Monoclinic Ba2La2O2Se2S from first principles

Ba2La2O2Se2S was built from Sr2Bi2O2S3 (C2/m; itself a constructed crystal) by replacing Bi by La, then replacing Sr by Ba, then replacing 66.7% of the S by Se in an ordered pattern.

r2SCAN: meta-GGA DFT, gave the structure
HSE06: hybrid DFT, relaxed for itself
PBEsol: plane-wave DFT, relaxed for itself

Computing times, on virtual CPUs of a shared AMD EPYC server
Method | k-points | One run
r2SCAN | 6×6×6 | 2 min on 1 CPU
PBEsol | 6×6×6 | 68 s on 1 CPU
r2SCAN+D3(BJ)-ATM | 6×6×6 | 70 s on 1 CPU
HSE06 | 4×4×4 | 70 s on 2 CPUs
One run is the wall time to compute the 9-atom cell from scratch, at fixed geometry with those k-points, plus any analysis of its bands, orbitals and charges, which differs between methods. Semilocal runs correct the energies, forces and stresses of HSE06 for a coarse k-mesh, and a single run's time leaves them out.

The formation energy's elemental references include the S8 molecule. The HSE06 k-mesh is coarse, which can put its gap about 0.05 eV off.

The crystal is monoclinic (C2/m). Its primitive cell in POSCAR format:
Ba2La2O2Se2S
1.0
0 -4.2914 0
-7.0743 2.1457 -0.1517
-1.4014 2.1457 -8.0916
O S Se Ba La
2 1 2 2 2
Direct
0.6845 0.0274 0.3416
0.3155 0.9726 0.6584
0 0 0
0.6371 0.5228 0.7513
0.3629 0.4772 0.2487
0.8997 0.1963 0.6031
0.1003 0.8037 0.3969
0.6772 0.2363 0.1181
0.3228 0.7637 0.8819

Property | r2SCAN | HSE06 | PBEsol
Band gap (eV) | 2.29 | 2.76 | 1.80
Formation energy (eV/atom) | −2.832 | −2.706 | −2.554
Volume per atom (Å³) | 27.19 | 27.17 | 26.07
Mean static permittivity | 15.0 | n/a | 15.9
Bulk modulus (GPa) | n/a | 45 | 48
Harmonic-mean electron mass (m_e) | 0.699 | 0.637 | 0.654

In r2SCAN the gap is indirect; the valence edge is mainly Se p; the conduction edge is mainly La d.

At 0 K, r2SCAN finds no imaginary vibration at the zone centre. Its r2SCAN energy of mixing from Ba2La2O2S3 and Ba2La2O2Se3 in the C2/m structure is −15 meV/atom.